Relaxed surfaces of HgZnSn2Sb4 (I-4)

Miller indices refer to the conventional cell with roughly a = 6.5 Å, c = 13.0 Å. A slab's termination, or an adsorbate's site, needn't be the most stable one. Unless it was free, the lattice is the bulk crystal's, which may come from another functional.

A (101) slab (6 Hg, 24 Sb, 12 Sn and 6 Zn atoms), relaxed in r2SCAN+rVV10 with the first 26 atoms held:
48
Lattice="7.8285 0 0 -2.6073 11.672 0 0 0 31.4339" pbc="T T F"
Sn 3.914 5.253 11.428
Sn -1.304 11.089 11.428
Sb 0.031 1.811 12.255
Sb 2.642 7.647 12.255
Hg 5.218 1.168 12.858
Hg 0 7.004 12.858
Sb 3.802 3.445 13.609
Sb -1.416 9.281 13.609
Zn 1.304 2.919 14.287
Zn 3.914 8.755 14.287
Sb 0.056 5.154 14.939
Sb 2.666 10.99 14.939
Sn 5.218 4.67 15.717
Sn 0 10.506 15.717
Sb 1.326 1.265 16.347
Sb 3.937 7.101 16.347
Sn 6.522 0.585 17.146
Sn 1.304 6.421 17.146
Sb 5.249 2.979 17.973
Sb 0.031 8.815 17.973
Hg 2.607 2.336 18.576
Hg 5.218 8.172 18.576
Sb 1.191 4.613 19.327
Sb 3.802 10.449 19.327
Zn 6.522 4.087 20.005
Zn 1.304 9.923 20.005
Sb 6.443 2.737 7.606
Sb 1.805 7.156 7.902
Hg 7.416 0.285 8.073
Zn -0.551 7.583 8.905
Zn 4.273 2.191 8.974
Sb 2.543 4.405 9.073
Sb 5.473 9.588 9.22
Sn 2.656 9.089 9.844
Sn -0.004 3.479 9.975
Sb 3.95 0.059 10.522
Sb -1.3 5.858 10.682
Sb 2.662 0.42 20.631
Sb 5.254 6.348 20.738
Sn 2.526 5.85 21.444
Sn 0.008 0.063 21.466
Sb 0.969 8.178 21.955
Sn 3.925 2.458 22.079
Sb 7.019 2.707 22.247
Sb 1.754 3.804 23.326
Sn -1.459 7.304 23.287
Hg 3.051 9.227 23.303
Sb 5.529 10.104 23.794

A (121) slab (4 Hg, 16 Sb, 8 Sn and 4 Zn atoms), relaxed in r2SCAN+rVV10 with the first 12 atoms held:
32
Lattice="7.8285 0 0 0.0032 11.9597 0 0 0 25.1953" pbc="T T F"
Sb 6.412 1.641 10.736
Zn 3.914 0.854 11.08
Sb 5.252 5.979 11.556
Hg 2.611 5.126 11.777
Sb 3.94 10.377 12.098
Sn 1.307 9.397 12.475
Sb 2.666 2.506 12.72
Sn 0 1.709 13.172
Sb 1.194 6.767 13.526
Zn 6.525 5.98 13.87
Sb 0.034 11.105 14.346
Hg 5.221 10.252 14.568
Sb 4.96 5.134 7.286
Sb 4.151 7.879 7.742
Sn 2.878 3.514 8.274
Sb 3.148 0.783 8.464
Zn 1.807 7.738 8.856
Hg 0.654 0.345 9.441
Sb 1.1 5.28 9.353
Sn 6.335 4.288 9.672
Sb 0.12 9.475 9.887
Sn 5.246 8.491 10.315
Sb 6.346 3.511 14.761
Sn 3.782 2.398 15.357
Sb 5.265 7.556 15.5
Sn 2.557 6.926 16.003
Zn 1.911 10.766 16.238
Hg 0.502 3.724 16.555
Sb 4.185 11.898 16.659
Sb 2.978 4.378 17.318
Sn 6.243 9.058 17.666
Sb 1.276 8.725 17.77

A (213) slab (5 Hg, 20 Sb, 10 Sn and 5 Zn atoms), relaxed in r2SCAN+rVV10 with the first 14 atoms held:
40
Lattice="7.8285 0 0 2.6106 14.0554 0 0 0 25.7975" pbc="T T F"
Sn 5.218 7.755 10.941
Sb 7.86 12.46 11.316
Sn 9.132 9.936 11.535
Sb 1.191 0.448 11.888
Hg 5.218 12.117 12.129
Sb 5.274 2.549 12.408
Zn 6.522 0.243 12.722
Sb 1.326 4.901 12.902
Sn 2.607 2.424 13.316
Sb 5.249 7.129 13.69
Sn 6.522 4.605 13.909
Sb 9.019 9.172 14.263
Hg 2.607 6.786 14.503
Sb 5.274 11.273 14.782
Sb 6.388 11.919 6.792
Sb 2.64 13.897 7.575
Hg 7.232 9.794 8.148
Sb 3.99 1.887 8.201
Zn 4.244 11.938 8.34
Sn 7.875 13.463 8.667
Sb 4.329 6.244 8.776
Sn 1.423 1.576 9.357
Zn 1.927 5.981 9.586
Hg 5.002 3.861 9.978
Sb 7.929 7.941 9.998
Sb 8.112 4.103 10.169
Sb 3.918 10.29 10.443
Zn 6.522 8.979 15.107
Sb 8.929 13.561 15.261
Sn 2.563 11.161 15.699
Sb 2.762 1.609 16.051
Hg 7.828 1.566 16.279
Sb 6.6 4.048 16.682
Zn 4.038 3.737 16.82
Sn 6.499 13.047 16.765
Sb 2.588 5.852 17.179
Sn 3.929 8.333 17.691
Sb 7.061 8.506 17.658
Sb 9.529 10.048 18.253
Sn 7.895 5.857 18.57

A (211) slab (4 Hg, 16 Sb, 8 Sn and 4 Zn atoms), relaxed in r2SCAN+rVV10 with the first 12 atoms held:
32
Lattice="7.8285 0 0 -0.0032 11.9597 0 0 0 24.9783" pbc="T T F"
Hg 2.607 6.834 10.628
Sb 7.794 7.599 11.067
Sn 1.304 2.563 11.325
Sb 6.499 3.526 11.742
Sn -0.003 10.251 12.023
Sb 5.159 11.136 12.258
Zn 6.522 5.979 12.72
Sb 4.024 6.782 13.025
Hg 5.218 1.708 13.418
Sb 2.576 2.473 13.857
Sn 3.911 9.396 14.116
Sb 1.278 10.36 14.532
Sb 6.188 5.164 7.288
Sb 4.819 0.688 7.843
Zn 0.69 4.593 8.077
Sb 3.549 8.673 8.577
Hg 7.291 0.152 8.674
Sn 5.918 7.426 8.976
Sn 5.292 3.151 9.168
Sb 2.693 4.245 9.565
Zn 4.137 10.929 9.813
Sb 1.597 11.853 10.292
Sn 2.589 5.104 14.877
Sb 7.655 5.863 15.092
Zn 1.484 0.834 15.574
Sb 6.885 1.805 15.722
Hg 7.31 8.546 15.712
Sn 4.908 0.236 16.771
Sb 4.879 9.375 16.782
Sn 6.649 4.189 17.3
Sb 3.693 4.413 17.426
Sb 2.791 1.693 17.771
